Relaxed surfaces of B6MoO12 (R-3)

Miller indices refer to the conventional cell with roughly a = 11.1 Å, c = 5.7 Å. A slab's termination, or an adsorbate's site, needn't be the most stable one. Unless it was free, the lattice is the bulk crystal's, which may come from another functional.

A (3-1-21) slab (24 B, 4 Mo and 48 O atoms), relaxed in r2SCAN:
76
Lattice="6.6407 0 0 -0.8484 9.9043 0 0 0 26.0624" pbc="T T F"
O 3.831 1.879 7.709
B 4.49 3.159 7.747
O 3.797 4.3 7.722
O 5.84 2.933 7.834
O 5.591 5.882 7.888
O 3.297 6.741 8.02
B 3.546 8.058 8.121
O 4.816 8.574 8.107
B 0.439 3.314 8.25
O 2.561 9.106 8.215
O 1.433 2.349 8.273
B 4.237 5.612 8.262
Mo 2.529 0.843 8.51
O 0.107 9.788 8.522
O 0.763 4.548 8.701
B -0.01 5.691 8.727
B 5.609 9.182 8.997
O 0.364 6.647 9.648
O 4.218 5.38 9.775
O 2.809 1.058 10.252
O 5.389 9.179 10.341
O 5.574 1.423 11.033
B 0.225 6.745 10.996
B 6.194 0.224 11.336
B 5.892 2.704 11.416
O 0.569 3.075 11.393
B 3.078 0.623 11.582
O 2.382 4.571 11.587
Mo 4.141 5.351 11.556
O 3.359 7.065 11.552
O 4.904 3.588 11.663
O 5.903 6.073 11.689
O 1.048 7.585 11.698
B 2.354 7.955 11.656
O 2.683 9.282 11.742
B 1.397 3.85 12.146
O 2.9 1.537 12.534
O -0.795 9.889 12.556
O 1.244 3.806 13.528
O 4.091 5.359 13.506
B 2.747 1.494 13.916
O 0.612 5.966 14.321
O 5.881 1.756 14.399
B 0.942 7.293 14.407
O 2.248 7.663 14.365
O 4.034 9.175 14.373
O 1.762 0.772 14.475
B 1.066 4.72 14.481
O -0.063 8.183 14.51
Mo -0.845 9.897 14.506
B 4.893 2.639 14.646
O 3.575 2.269 14.669
B 4.591 5.12 14.726
O 5.211 3.921 15.029
B 3.071 8.503 15.066
O 4.547 6.069 15.721
O 1.336 4.286 15.81
O 5.719 9.868 16.288
O 2.932 8.601 16.415
B 4.327 6.066 17.065
B 3.306 9.557 17.335
O 3.381 0.796 17.362
O 3.189 5.46 17.541
Mo 1.616 4.5 17.552
B 3.706 2.03 17.812
O 2.711 2.994 17.79
O 0.735 6.142 17.848
B 5.699 9.636 17.8
B -0.25 7.19 17.941
O 5.121 6.674 17.956
O -0.001 8.506 18.043
O 4.945 2.41 18.228
O 4.346 9.366 18.174
O 0.347 1.043 18.34
B 6.295 2.185 18.315
O 0.313 3.464 18.353

A (21-31) slab (24 B, 4 Mo and 48 O atoms), relaxed in r2SCAN:
76
Lattice="6.6407 0 0 0.8484 9.9043 0 0 0 26.655" pbc="T T F"
O 1.383 3.004 7.28
B 0.818 4.21 7.423
O 3.716 8.601 7.503
O 6.109 4.552 7.668
O 1.438 5.419 7.757
B 0.912 1.903 7.98
O 1.811 0.949 8.286
B 6.787 5.625 8.262
O 6.224 1.841 8.354
Mo 3.012 9.09 8.931
O 1.142 8.968 9.136
O 6.389 6.452 9.236
B 5.717 2.64 9.334
O 4.378 2.756 9.584
O 3.792 5.064 9.699
O 3.086 7.349 9.728
B 3.594 3.772 10.069
O 6.627 3.236 10.184
B 3.726 6.291 10.285
B 7.039 8.975 10.282
O 4.118 9.757 10.28
B 6.968 6.591 10.484
O 5.564 0.196 10.718
O 2.546 3.464 10.896
O 6.954 7.839 11.041
B 4.259 0.357 11.082
O 0.874 5.54 11.134
O 4.418 6.491 11.461
Mo 0.875 3.741 11.753
O 3.935 1.031 12.217
O 0.883 1.973 12.434
B 4.02 7.216 12.541
O 5.826 4.006 12.555
O 2.104 9.586 12.726
O 2.689 7.304 12.854
B 1.324 0.951 13.213
B 1.887 8.336 13.242
O 1.748 4.295 13.323
O 4.942 7.822 13.332
B 4.518 1.262 13.442
B 4.802 3.781 13.413
O 4 4.813 13.801
O 4.586 2.531 13.929
B 2.669 4.901 14.114
O 0.864 8.111 14.1
O 4.958 0.24 14.221
O 1.906 1.181 14.438
Mo 5.814 8.376 14.902
O 2.272 5.626 15.194
O 5.816 6.577 15.521
B 1.583 1.856 15.573
O 6.376 4.278 15.614
O 4.144 8.653 15.759
O 0.278 2.017 15.937
B 6.362 5.526 16.171
O 2.572 2.36 16.375
B 6.292 3.142 16.373
B 2.964 5.826 16.37
O 6.703 8.881 16.471
B 3.095 8.345 16.586
O 3.604 4.768 16.927
O 2.898 7.053 16.956
O 2.311 9.361 17.071
B 0.972 9.477 17.321
O 6.941 5.665 17.419
O 5.548 3.149 17.519
Mo 3.677 3.027 17.724
O 6.258 0.372 18.301
O 4.03 1.264 18.369
B 6.543 6.492 18.393
B 4.929 0.309 18.675
O 5.252 6.698 18.898
O 7.221 7.565 18.987
O 2.973 3.516 19.152
B 5.871 7.907 19.232
O 5.307 9.113 19.375

A (4-1-32) slab (36 B, 6 Mo and 72 O atoms), relaxed in r2SCAN with the first 42 atoms held:
114
Lattice="6.6407 0 0 3.2959 15.5502 0 0 0 26.458" pbc="T T F"
B 1.21 4.694 11.178
O 7.247 5.922 11.192
O 5.186 3.789 11.379
B 4.582 5.018 11.393
B 7.563 7.16 11.657
O 2.226 7.58 11.668
B 8.525 11.271 11.936
O 7.079 13.694 11.965
O 6.566 7.998 12.051
O 4.055 8.972 12.146
O 3.261 15.278 12.185
O 1.683 4.145 12.33
Mo 5.792 9.712 12.257
O 7.529 10.452 12.369
O 4.505 5.73 12.549
O 5.018 11.425 12.463
B 3.059 8.152 12.578
O 2.718 11.843 12.846
B 4.021 12.263 12.857
O 3.103 0.084 13.136
B 7.003 14.405 13.121
O 4.338 13.501 13.322
B 3.733 14.73 13.337
B 3.419 1.322 13.601
O 4.722 1.742 13.612
B 4.381 5.433 13.88
O 2.935 7.855 13.909
O 2.422 2.16 13.995
O 6.552 3.133 14.089
O 5.757 9.439 14.128
Mo 1.648 3.873 14.201
O 3.385 4.613 14.312
O 7.475 13.857 14.273
O 7.515 5.586 14.407
B 5.555 2.314 14.522
O 3.657 15.441 14.493
O 5.215 6.004 14.79
B 6.518 6.425 14.801
B 2.858 8.567 15.065
O 2.254 9.796 15.079
O 6.834 7.662 15.266
B 6.23 8.891 15.28
O 3.168 5.259 7.368
O 5.311 2.529 7.524
O 5.185 7.372 7.617
O 0.814 3.347 7.788
B 6.128 3.712 7.85
B 5.91 1.439 7.854
B 5.973 8.449 8.094
O 5.61 4.839 8.22
O 5.377 9.636 8.197
O 6.455 0.391 8.256
Mo 4.095 6.142 8.446
O 7.259 8.085 8.41
O 2.824 7.434 8.819
O 7.162 11.129 8.803
B 1.606 3.334 8.9
B 1.862 8.419 8.863
O 2.62 2.411 8.954
B 5.832 10.673 9.103
O 4.868 11.79 9.164
O 2.243 9.594 9.414
B 8.199 10.771 9.579
B 5.111 13.021 9.568
O 6.333 13.627 9.701
O 4.036 13.916 9.877
O 1.299 4.088 9.967
B 2.708 1.7 10.122
O 4.066 5.537 10.231
O 8.218 14.875 10.256
O 1.747 0.741 10.367
Mo 3.312 15.523 10.366
O 5.987 1.769 10.484
O 5.833 10.031 10.475
O 8.653 11.581 10.612
B 7.183 14.047 10.641
O 3.701 1.927 11.008
B 4.944 2.525 10.963
B 2.496 11.06 15.495
O 3.74 11.658 15.45
O 5.428 2.003 15.845
B 3.554 15.089 15.816
O 1.607 3.554 15.983
O 8.094 11.816 15.974
O 5.693 12.844 16.091
Mo 7.424 13.612 16.092
O 3.374 8.048 16.227
O 9.159 14.26 16.202
B 4.732 11.885 16.336
O 6.141 9.497 16.491
O 6.7 15.219 16.581
O 4.404 15.508 16.757
B 2.33 0.564 16.89
B 5.882 2.814 16.879
O 5.197 3.991 17.044
O 2.572 1.795 17.294
B 1.608 2.912 17.355
O 4.82 11.174 17.504
B 5.578 5.166 17.595
O 4.616 6.151 17.639
B 5.834 10.251 17.558
O 6.918 2.456 17.655
O 6.822 5.5 18.048
Mo 3.346 7.443 18.012
O 8.471 8.746 18.238
O 7.626 13.194 18.202
O 2.063 3.949 18.261
B 1.467 5.136 18.364
B 7.953 9.873 18.608
B 8.17 12.146 18.604
O 6.626 10.238 18.67
O 2.255 6.213 18.841
O 8.77 11.056 18.934
O 4.272 8.326 19.09

A (3-2-12) slab (30 B, 5 Mo and 60 O atoms), relaxed in r2SCAN with the first 33 atoms held:
95
Lattice="7.419 0 0 2.9501 12.0615 0 0 0 25.1196" pbc="T T F"
O 3.144 8.294 10.648
O 3.929 1.399 10.767
O 7.384 6.75 10.835
B 2.516 4.877 10.999
O 1.89 3.664 11.1
B 5.788 10.874 11.052
O 4.474 11.224 11.062
O 4.769 3.367 11.776
O 5.136 7.868 11.815
B 3.822 8.218 11.824
B 4.144 2.154 11.878
O 6.695 0.281 12.041
O 2.73 5.632 12.11
O 6.465 10.798 12.229
B 5.798 3.991 12.409
O 5.798 5.348 12.503
Mo 6.66 7.031 12.56
O 7.521 8.713 12.616
B 7.521 10.071 12.71
O 6.854 3.264 12.891
O 3.17 8.43 13.01
O 3.674 1.719 13.078
B 9.176 11.908 13.242
B 2.079 5.844 13.295
O 8.183 6.194 13.305
O 8.55 10.694 13.343
O 4.01 10.398 14.019
O 1.427 2.838 14.058
B 7.531 3.188 14.068
B 3.384 9.184 14.121
O 5.936 7.312 14.284
O 6.44 0.601 14.353
O 2.756 5.767 14.472
O 3.329 3.751 7.222
O 2.237 1.618 7.435
O 2.096 5.955 7.491
B 3.278 2.432 7.722
O 7.662 4.437 7.73
O 4.473 6.962 7.725
O 5.892 11.398 7.739
B 2.01 0.329 7.921
B 8.214 5.684 7.86
Mo 3.753 5.337 8.138
B 4.283 8.364 8.123
O 5.437 9.072 8.178
O 3.052 8.796 8.357
O 4.303 2.073 8.51
O 7.485 6.61 8.521
O 0.871 0.013 8.575
O 5.423 4.616 8.578
B 5.854 10.314 8.601
B 6.748 4.24 8.765
O 5.892 0.806 9.58
B 4.703 1.413 9.628
O 8.434 8.496 9.593
B 7.799 7.341 9.664
B 2.361 8.956 9.655
O 3.101 5.285 9.803
O 6.343 10.478 9.867
O 7.162 3.749 9.95
O 9.695 10.415 9.979
Mo 2.95 12.033 10.304
O 0.829 1.714 10.477
B 0.82 3.031 10.493
O 2.121 0.286 14.642
B 5.08 11.031 14.626
Mo 2.95 2.029 14.816
O 3.624 3.647 15.141
O 6.157 10.313 15.169
O 6.976 3.584 15.252
O 2.8 8.777 15.317
B 5.666 0.587 15.492
O 4.477 1.194 15.54
B 3.539 5.106 15.465
O 4.885 5.566 15.526
B 5.52 6.721 15.455
B 6.571 9.822 16.355
O 2.079 1.988 16.545
B 7.465 3.748 16.519
O 7.896 9.446 16.542
O 5.834 7.452 16.599
O 9.016 11.989 16.61
O 2.848 5.266 16.763
O 7.882 4.99 16.942
B 1.617 5.698 16.997
Mo 2.147 8.725 16.982
B 0.94 1.671 17.199
B 5.105 8.378 17.26
O 7.427 2.664 17.381
O 8.846 7.1 17.395
O 5.658 9.625 17.39
B 10.041 11.63 17.397
O 3.804 8.106 17.628
O 0.713 0.382 17.685
O 2.572 10.31 17.898

A (4-1-32) slab (36 B, 6 Mo and 72 O atoms), relaxed in r2SCAN with the first 42 atoms held:
114
Lattice="6.6407 0 0 3.2959 15.5502 0 0 0 26.4293" pbc="T T F"
O 3.103 0.084 11.178
B 7.003 14.405 11.163
O 4.338 13.501 11.364
B 3.733 14.73 11.379
B 3.419 1.322 11.643
O 4.722 1.742 11.654
B 4.381 5.433 11.922
O 2.422 2.16 12.036
O 2.935 7.855 11.951
O 6.552 3.133 12.131
Mo 1.648 3.873 12.243
O 5.757 9.439 12.17
O 7.475 13.857 12.315
O 3.385 4.613 12.354
O 7.515 5.586 12.449
O 3.657 15.441 12.535
B 5.555 2.314 12.564
O 5.215 6.004 12.831
B 6.518 6.425 12.843
B 2.858 8.567 13.107
O 2.254 9.796 13.121
O 6.834 7.662 13.308
B 6.23 8.891 13.322
B 2.57 11.034 13.587
O 3.874 11.454 13.598
O 5.431 2.017 13.895
B 3.533 15.144 13.866
O 8.214 11.872 13.98
O 1.613 3.601 14.114
O 5.703 12.845 14.075
Mo 7.44 13.585 14.187
O 3.331 8.019 14.259
O 9.177 14.325 14.298
O 6.666 15.298 14.393
O 6.153 9.603 14.478
B 4.707 12.025 14.508
O 1.07 0.166 14.775
B 2.373 0.586 14.787
B 5.355 2.728 15.051
O 4.751 3.957 15.065
O 2.69 1.824 15.252
B 2.085 3.053 15.266
O 4.42 11.954 7.535
O 1.093 1.194 7.644
B 5.126 13.099 7.809
O 6.473 13.233 7.751
O 8.431 14.507 7.948
B 1.854 2.34 8.079
O 1.245 3.499 8.185
O 4.38 14.216 8.151
O 3.158 2.01 8.359
Mo 6.543 0.072 8.476
O 5.375 1.459 8.63
O 5.96 9.88 8.645
B 7.342 13.891 8.573
O 3.092 4.983 8.71
B 3.921 11.423 8.69
B 4.379 2.427 8.797
O 2.683 10.879 8.843
B 1.741 4.605 9.024
O 7.466 5.709 8.98
O 4.786 3.537 9.419
B 4.099 4.74 9.564
B 7.776 6.86 9.567
O 2.358 7.426 9.691
O 4.664 11.758 9.847
O 7.234 13.829 9.925
O 6.702 7.6 10.102
B 8.729 10.925 10.107
O 4.184 8.781 10.156
Mo 6.01 9.247 10.212
O 3.311 15.408 10.245
O 1.713 4.084 10.446
O 7.71 10.153 10.485
O 4.535 5.587 10.563
B 3.136 8.034 10.625
B 3.869 12.345 10.8
O 2.616 11.862 11.007
O 6.472 5.596 15.422
B 5.22 5.113 15.629
B 5.952 9.424 15.805
O 8.019 7.305 15.944
O 4.554 11.872 15.866
O 7.376 13.374 15.984
O 5.777 2.05 16.184
Mo 3.079 8.211 16.217
B 6.999 6.533 16.322
O 4.904 8.677 16.274
O 2.386 9.858 16.327
O 1.854 3.629 16.504
O 4.424 5.7 16.582
O 6.73 10.033 16.738
B 7.953 10.598 16.862
B 4.989 12.718 16.865
O 4.302 13.921 17.01
O 8.262 11.749 17.449
B 7.347 12.853 17.405
O 6.405 6.579 17.586
B 4.709 15.031 17.633
B 5.167 6.035 17.739
O 5.996 12.475 17.719
O 0.417 0.449 17.799
O 3.128 7.578 17.784
B 1.746 3.567 17.856
Mo 5.89 1.836 17.953
O 5.93 15.448 18.07
O 7.843 13.96 18.244
O 4.708 3.242 18.278
B 7.234 15.118 18.35
O 0.657 2.951 18.481
B 3.962 4.359 18.621
O 2.615 4.225 18.678
O 4.699 0.714 18.786
O 4.668 5.504 18.895

A (01-12) slab (24 B, 4 Mo and 48 O atoms), relaxed in r2SCAN with the first 30 atoms held:
76
Lattice="6.6407 0 0 0 11.016 0 0 0 27.2631" pbc="T T F"
B 5.23 6.839 11.386
O 3.538 1.933 11.574
O 4.233 5.954 11.658
B 1.771 9.632 11.742
O 5.354 7.989 12.12
Mo 2.496 5.508 12.26
O 6.28 3.027 12.4
B 3.222 1.384 12.778
O 0.759 5.062 12.861
O 1.455 9.083 12.945
O 1.919 1.094 13.082
B 6.404 4.177 13.133
O 2.531 7.022 13.393
B 5.43 8.301 13.441
O 4.219 1.068 13.648
O 3.27 4.44 13.615
B 2.059 8.223 13.822
O 4.958 9.502 13.87
B 1.085 1.331 14.13
O 5.57 4.414 14.181
O 6.034 7.441 14.318
O 0.089 0.446 14.402
B 4.267 4.124 14.485
O 1.209 2.481 14.863
Mo 4.993 0 15.003
O 2.136 8.535 15.144
B 5.718 6.892 15.522
O 3.256 10.57 15.605
O 3.951 3.575 15.689
B 2.26 9.685 15.877
O 3.055 1.065 7.552
B 4.332 1.044 7.722
O 5.554 0.937 7.919
O 0.522 9.802 8.413
B 2.421 1.672 8.731
B 1.475 8.865 8.739
O 1.067 7.585 8.884
O 2.785 9.278 8.934
O 1.273 1.144 9.159
O 3.145 2.618 9.281
Mo 6.466 0.039 9.659
O 4.808 10.177 9.798
B 3.523 9.717 9.987
B 0.716 6.945 10.063
O 6.046 6.654 10.304
B 3.49 3.059 10.641
O 4.86 3.55 10.557
O 5.949 1.433 10.702
O 1.694 6.656 10.942
O 0.713 10.138 10.981
O 2.554 4.079 11.111
B 5.661 2.72 11.242
O 3.041 9.728 11.269
B 1.828 2.788 16.021
O 4.448 6.796 15.994
O 4.935 1.429 16.152
O 0.135 6.386 16.282
O 5.795 9.868 16.321
B 3.999 2.449 16.622
O 1.54 4.075 16.561
O 2.629 1.958 16.706
O 1.443 9.87 16.959
B 0.132 9.579 17.2
B 3.966 6.807 17.276
O 2.681 6.347 17.465
Mo 1.023 5.469 17.604
O 4.344 2.89 17.982
O 6.216 4.364 18.104
O 4.704 7.246 18.329
O 6.423 8.939 18.379
B 5.068 3.836 18.532
B 6.015 7.659 18.524
O 0.327 6.722 18.85
O 1.935 4.571 19.344
B 3.158 4.464 19.541
O 4.434 4.443 19.712

A (01-12) slab (36 B, 6 Mo and 72 O atoms), relaxed in r2SCAN with the first 32 atoms held:
114
Lattice="6.6407 0 0 0 11.016 0 0 0 32.7508" pbc="T T F"
B 1.085 1.331 14.13
O 5.57 4.414 14.181
O 6.034 7.441 14.318
O 0.089 0.446 14.402
B 4.267 4.124 14.485
O 1.209 2.481 14.863
Mo 4.993 0 15.003
O 2.136 8.535 15.144
B 5.718 6.892 15.522
O 3.256 10.57 15.605
O 3.951 3.575 15.689
O 4.415 6.602 15.826
B 2.26 9.685 15.877
O 5.028 1.514 16.137
B 1.286 2.793 16.185
O 0.074 6.576 16.392
O 5.767 9.948 16.359
B 4.555 2.715 16.566
O 0.814 3.994 16.614
B 3.582 6.839 16.874
O 1.426 9.922 16.925
O 1.89 1.933 17.062
O 2.585 5.954 17.146
B 0.123 9.632 17.229
O 3.706 7.989 17.607
Mo 0.848 5.508 17.747
O 4.632 3.027 17.887
B 1.574 1.384 18.265
O 5.752 5.062 18.349
O 6.447 9.083 18.433
O 0.271 1.094 18.57
B 4.756 4.177 18.621
O 3.034 1.037 7.614
B 4.314 1.046 7.792
O 5.54 0.947 7.977
O 0.616 9.892 8.45
B 2.431 1.713 8.77
B 1.526 8.912 8.789
O 1.056 7.651 8.905
O 2.841 9.273 9.012
O 1.248 1.288 9.217
O 3.24 2.632 9.278
Mo 6.495 0.075 9.701
O 4.868 10.165 9.853
B 0.754 6.947 10.059
B 3.572 9.736 10.062
O 6.095 6.61 10.306
B 3.506 3.005 10.675
O 5.941 1.414 10.801
O 4.861 3.506 10.765
O 1.748 6.628 10.907
O 0.759 10.195 11.009
O 2.575 4.076 11.106
O 3.076 9.791 11.333
B 5.748 2.697 11.355
B 5.303 6.849 11.395
O 3.348 1.841 11.512
O 4.276 6.018 11.689
B 1.794 9.692 11.805
O 5.481 8.012 12.101
Mo 2.54 5.493 12.236
O 6.467 3.01 12.451
B 3.2 1.368 12.757
O 0.787 5.111 12.896
O 1.474 9.117 12.962
O 1.931 0.998 13.136
B 6.473 4.196 13.18
O 2.581 7.055 13.382
B 5.46 8.309 13.432
O 4.234 1.091 13.619
O 3.282 4.432 13.609
B 2.097 8.218 13.824
O 4.957 9.502 13.857
O 0.884 7.022 18.893
B 3.744 8.306 18.927
O 2.559 1.076 19.142
O 1.608 4.417 19.132
B 0.381 8.215 19.318
O 3.26 9.469 19.368
B 6.009 1.312 19.571
O 3.91 4.51 19.615
O 4.367 7.407 19.789
O 5.054 0.397 19.855
B 2.641 4.14 19.994
O 6.015 2.498 20.3
Mo 3.302 0.015 20.514
O 0.36 8.512 20.65
B 4.047 6.832 20.946
O 1.566 10.506 21.062
O 2.493 3.667 21.239
B 0.093 2.811 21.396
O 2.766 6.733 21.418
B 0.539 9.675 21.356
O 3.266 1.432 21.645
O 5.082 6.329 21.742
O 4.094 9.896 21.844
O 6.541 4.094 21.949
O 0.98 2.002 21.986
B 2.336 2.503 22.075
O 6.387 9.914 22.444
B 2.269 6.788 22.689
B 5.087 9.577 22.692
O 0.973 6.359 22.898
Mo 5.987 5.433 23.05
O 2.601 2.876 23.472
O 4.593 4.22 23.533
O 3 7.251 23.739
O 4.785 8.873 23.846
B 3.41 3.795 23.981
B 4.316 7.612 23.962
O 5.225 6.632 24.301
O 0.302 4.561 24.774
B 1.527 4.462 24.959
O 2.807 4.471 25.136
